Relaxed surfaces of LiZr2Cu3O6 (P63/mcm)

Miller indices refer to the conventional cell with roughly a = 5.5 Å, c = 11.6 Å. A slab's termination, or an adsorbate's site, needn't be the most stable one. Unless it was free, the lattice is the bulk crystal's, which may come from another functional.

A (11-20) slab (24 Cu, 8 Li, 48 O and 16 Zr atoms), relaxed in r2SCAN:
96
Lattice="9.7007 0 0 0 11.4849 0 0 0 25.3597" pbc="T T F"
O 4.85 1.09 7.523
O 4.85 4.653 7.523
O 1.696 1.064 7.563
O 8.005 1.064 7.563
Cu 1.786 2.871 7.623
Cu 4.85 2.871 7.597
Cu 7.915 2.871 7.623
O 1.696 4.678 7.563
O 8.005 4.678 7.563
Li 0 0.639 8.299
Li 0 5.104 8.299
Zr 3.217 0.266 8.486
Zr 6.484 0.266 8.486
Zr 3.217 5.476 8.486
Zr 6.484 5.476 8.486
O 4.85 6.831 8.763
O 4.85 10.397 8.763
Cu 4.85 8.614 8.898
O 1.909 6.811 9.464
O 7.791 6.811 9.464
O 1.909 10.417 9.464
O 7.791 10.417 9.464
Cu 1.973 8.614 9.608
Cu 7.727 8.614 9.608
Cu 3.267 2.871 10.348
Cu 6.433 2.871 10.348
O 0 1.026 10.437
O 3.245 1.047 10.365
O 6.455 1.047 10.365
O 0 4.716 10.437
O 3.245 4.695 10.365
O 6.455 4.695 10.365
Cu 0 2.871 10.454
Zr 1.632 5.825 11.249
Zr 8.069 5.825 11.249
Zr 1.632 11.402 11.249
Zr 8.069 11.402 11.249
Li 4.85 0.075 11.428
Li 4.85 5.668 11.428
O 0 6.801 12.124
Cu 0 8.614 12.144
O 0 10.426 12.124
O 3.155 6.792 12.318
O 6.545 6.792 12.318
Cu 3.146 8.614 12.293
Cu 6.554 8.614 12.293
O 3.155 10.436 12.318
O 6.545 10.436 12.318
O 1.695 1.049 13.042
O 8.006 1.049 13.042
O 1.695 4.693 13.042
O 8.006 4.693 13.042
Cu 1.704 2.871 13.066
Cu 7.997 2.871 13.066
O 4.85 1.059 13.236
Cu 4.85 2.871 13.215
O 4.85 4.683 13.236
Li 0 5.817 13.932
Li 0 11.41 13.932
Zr 3.218 0.083 14.11
Zr 6.482 0.083 14.11
Zr 3.218 5.66 14.11
Zr 6.482 5.66 14.11
O 4.85 6.769 14.923
Cu 4.85 8.614 14.906
O 4.85 10.459 14.923
O 1.605 6.79 14.995
O 8.096 6.79 14.995
Cu 1.583 8.614 15.011
Cu 8.118 8.614 15.011
O 1.605 10.437 14.995
O 8.096 10.437 14.995
Cu 2.877 2.871 15.752
Cu 6.824 2.871 15.752
O 2.941 1.068 15.896
O 6.76 1.068 15.896
O 2.941 4.674 15.896
O 6.76 4.674 15.896
Cu 0 2.871 16.462
O 0 1.088 16.597
O 0 4.654 16.597
Zr 1.634 6.009 16.874
Zr 8.067 6.009 16.874
Zr 1.634 11.219 16.874
Zr 8.067 11.219 16.874
Li 4.85 6.381 17.061
Li 4.85 10.846 17.061
Cu 3.064 8.614 17.737
Cu 6.636 8.614 17.737
O 0 6.832 17.836
O 3.154 6.806 17.797
O 6.546 6.806 17.797
Cu 0 8.614 17.763
O 0 10.395 17.836
O 3.154 10.421 17.797
O 6.546 10.421 17.797

A (21-30) slab (36 Cu, 12 Li, 72 O and 24 Zr atoms), relaxed in r2SCAN with the first 62 atoms held:
144
Lattice="11.4849 0 0 0 14.818 0 0 0 26.5672" pbc="T T F"
Cu 8.614 3.824 11.246
O 1.05 8.733 11.167
Cu 2.871 8.75 11.172
O 4.692 8.733 11.167
Zr 0 13.76 11.197
Zr 5.742 13.76 11.197
O 6.793 3.812 11.257
O 10.435 3.812 11.257
O 6.793 0.688 11.717
Cu 8.614 0.691 11.734
O 10.435 0.688 11.717
Li 0 10.584 11.808
Li 5.742 10.584 11.808
O 1.05 5.662 11.898
Cu 2.871 5.659 11.881
O 4.692 5.662 11.898
O 1.05 2.539 12.359
Cu 2.871 2.526 12.37
O 4.692 2.539 12.359
Zr 0 7.409 12.419
Zr 5.742 7.409 12.419
O 6.793 12.435 12.449
Cu 8.614 12.419 12.443
O 10.435 12.435 12.449
Zr 0 4.234 13.03
Zr 5.742 4.234 13.03
O 1.05 14.026 13
Cu 2.871 14.042 13.005
O 4.692 14.026 13
O 6.793 9.104 13.09
Cu 8.614 9.117 13.079
O 10.435 9.104 13.09
Li 0 1.058 13.641
Li 5.742 1.058 13.641
O 6.793 5.98 13.551
Cu 8.614 5.984 13.567
O 10.435 5.98 13.551
O 1.05 10.954 13.731
Cu 2.871 10.951 13.714
O 4.692 10.954 13.731
O 1.05 7.831 14.192
Cu 2.871 7.818 14.203
O 4.692 7.831 14.192
O 6.793 2.909 14.282
Cu 8.614 2.893 14.276
O 10.435 2.909 14.282
Zr 0 12.701 14.252
Zr 5.742 12.701 14.252
O 1.05 4.5 14.833
Cu 2.871 4.516 14.839
O 4.692 4.5 14.833
Zr 0 9.526 14.863
Zr 5.742 9.526 14.863
O 6.793 14.396 14.923
Cu 8.614 14.409 14.912
O 10.435 14.396 14.923
O 6.793 11.273 15.384
Cu 8.614 11.276 15.401
O 10.435 11.273 15.384
Cu 2.871 1.425 15.548
Li 0 6.351 15.474
Li 5.742 6.351 15.474
O 1.054 13.034 7.679
O 4.688 13.034 7.679
Cu 2.871 12.963 7.779
O 1.076 9.83 8.151
Cu 2.871 9.84 8.215
O 4.667 9.83 8.151
Li 5.754 14.658 8.348
Li 11.473 14.658 8.348
O 6.826 1.415 8.826
O 10.401 1.415 8.826
O 1.052 6.729 8.787
O 4.69 6.729 8.787
Cu 2.871 6.779 8.834
Zr 0.283 11.641 8.797
Zr 5.459 11.641 8.797
Cu 8.614 1.382 8.914
Zr 0.216 8.384 9.355
Zr 5.526 8.384 9.355
O 1.102 3.471 9.474
Cu 2.871 3.515 9.539
O 4.641 3.471 9.474
O 6.824 10.105 9.479
O 10.403 10.105 9.479
O 6.786 13.135 9.484
O 10.442 13.135 9.484
Cu 8.614 10.131 9.615
Cu 8.614 13.21 9.603
Li 0.531 5.204 9.86
Li 5.211 5.204 9.86
O 1.068 0.288 10.091
Cu 2.871 0.251 10.143
O 4.674 0.288 10.091
Zr 5.805 2.159 10.336
Zr 11.422 2.159 10.336
Cu 2.871 11.929 10.606
O 6.813 7.306 10.655
O 10.414 7.306 10.655
O 1.051 11.918 10.655
O 4.691 11.918 10.655
Cu 8.614 7.346 10.758
O 1.073 1.364 15.716
O 4.669 1.364 15.716
Cu 2.871 13.235 15.879
Zr 0.088 3.075 16.022
Zr 5.654 3.075 16.022
O 1.047 13.237 16.044
O 4.695 13.237 16.044
O 6.815 8.133 16.112
Cu 8.614 8.057 16.061
O 10.413 8.133 16.112
Cu 8.614 4.995 16.432
Cu 2.871 9.545 16.577
O 6.794 4.95 16.672
O 10.433 4.95 16.672
O 1.048 9.611 16.739
O 4.694 9.611 16.739
Zr 6 14.726 16.711
Zr 11.227 14.726 16.711
Cu 8.614 1.703 17.108
O 6.807 1.781 17.176
O 10.42 1.781 17.176
Cu 2.871 6.817 17.225
Li 6.242 11.728 17.407
Li 10.985 11.728 17.407
O 1.057 6.808 17.476
O 4.686 6.808 17.476
Cu 2.871 3.753 17.754
O 1.05 3.756 17.904
O 4.692 3.756 17.904
Zr 6.046 8.598 17.896
Zr 11.181 8.598 17.896
Cu 8.614 13.523 17.872
O 6.808 13.463 17.951
O 10.42 13.463 17.951
Zr 5.775 5.401 18.252
Zr 11.453 5.401 18.252
O 6.813 10.241 18.536
Cu 8.614 10.177 18.499
O 10.414 10.241 18.536
O 6.779 7 19.12
O 10.449 7 19.12
Cu 8.614 7.082 19.054

A (11-22) slab (30 Cu, 10 Li, 60 O and 20 Zr atoms), relaxed in r2SCAN with the first 42 atoms held:
120
Lattice="9.7007 0 0 0 12.7777 0 0 0 27.5018" pbc="T T F"
O 0 7.782 11.53
Cu 3.169 12.102 11.62
Cu 6.532 12.102 11.62
O 3.154 7.722 11.654
O 6.547 7.722 11.654
Cu 0 12.053 11.721
O 3.154 0.964 12.41
O 6.547 0.964 12.41
O 0 0.904 12.534
O 4.85 3.282 12.451
O 1.696 3.221 12.575
O 8.004 3.221 12.575
Cu 4.85 4.911 13.264
O 1.696 9.241 13.331
O 8.004 9.241 13.331
Cu 1.682 4.862 13.365
Cu 8.019 4.862 13.365
O 4.85 9.181 13.455
Zr 1.617 1.479 13.751
Li 4.85 1.479 13.751
Zr 8.084 1.479 13.751
Li 0 7.868 13.751
Zr 3.234 7.868 13.751
Zr 6.467 7.868 13.751
O 4.85 6.555 14.047
Cu 1.682 10.874 14.137
Cu 8.019 10.874 14.137
O 1.696 6.495 14.171
O 8.004 6.495 14.171
Cu 4.85 10.825 14.238
O 1.696 12.515 14.927
O 8.004 12.515 14.927
O 0 2.054 14.968
O 3.154 1.994 15.092
O 6.547 1.994 15.092
O 4.85 12.454 15.051
Cu 0 3.683 15.781
O 3.154 8.014 15.848
O 6.547 8.014 15.848
Cu 3.169 3.634 15.882
Cu 6.532 3.634 15.882
O 0 7.954 15.972
O 0 3.758 7.567
O 2.664 5.452 7.8
O 7.037 5.452 7.8
O 4.85 9.118 8.422
O 1.722 11.616 8.351
O 4.85 11.642 8.38
O 7.979 11.616 8.351
Cu 2.405 7.08 8.526
Cu 7.295 7.08 8.526
Zr 1.574 4.121 8.704
Zr 8.127 4.121 8.704
Zr 3.222 10.446 8.802
Zr 6.479 10.446 8.802
Li 0 11.049 8.815
Li 4.85 4.748 8.928
Cu 1.886 0.51 9.037
Cu 7.815 0.51 9.037
O 1.983 8.769 9.172
O 7.718 8.769 9.172
Cu 4.85 0.399 9.308
Cu 4.85 7.437 9.251
O 1.961 2.258 9.561
O 7.74 2.258 9.561
O 4.85 2.013 10.087
O 0 4.512 10.065
O 3.261 4.454 10.197
O 6.44 4.454 10.197
O 3.228 10.446 10.844
O 6.473 10.446 10.844
Cu 0 6.121 10.853
Cu 3.379 6.121 10.857
Cu 6.322 6.121 10.857
O 0 10.404 10.874
Zr 3.249 2.674 11.178
Zr 6.452 2.674 11.178
Zr 1.617 9.064 11.185
Zr 8.084 9.064 11.185
Li 0 3.051 11.504
Li 4.85 9.368 11.503
Li 4.85 6.368 15.998
Li 0 12.685 15.997
Zr 3.249 0.285 16.324
Zr 6.452 0.285 16.324
Zr 1.617 6.672 16.316
Zr 8.084 6.672 16.316
O 0 5.332 16.628
Cu 0 9.615 16.649
Cu 3.379 9.615 16.645
Cu 6.322 9.615 16.645
O 3.228 5.29 16.657
O 6.473 5.29 16.657
O 3.261 11.282 17.305
O 6.44 11.282 17.305
O 4.85 0.945 17.415
O 0 11.224 17.437
O 1.961 0.701 17.94
O 7.74 0.701 17.94
Cu 4.85 2.559 18.194
O 1.983 6.967 18.33
O 7.718 6.967 18.33
Cu 4.85 8.299 18.251
Cu 1.886 2.448 18.465
Cu 7.815 2.448 18.465
Li 4.85 10.988 18.574
Li 0 4.687 18.687
Zr 3.222 5.29 18.699
Zr 6.479 5.29 18.699
Zr 1.574 11.615 18.797
Zr 8.127 11.615 18.797
Cu 2.405 8.656 18.975
Cu 7.295 8.656 18.975
O 4.85 4.094 19.122
O 4.85 6.618 19.08
O 1.722 4.12 19.151
O 7.979 4.12 19.151
O 2.664 10.284 19.702
O 7.037 10.284 19.702
O 0 11.978 19.935
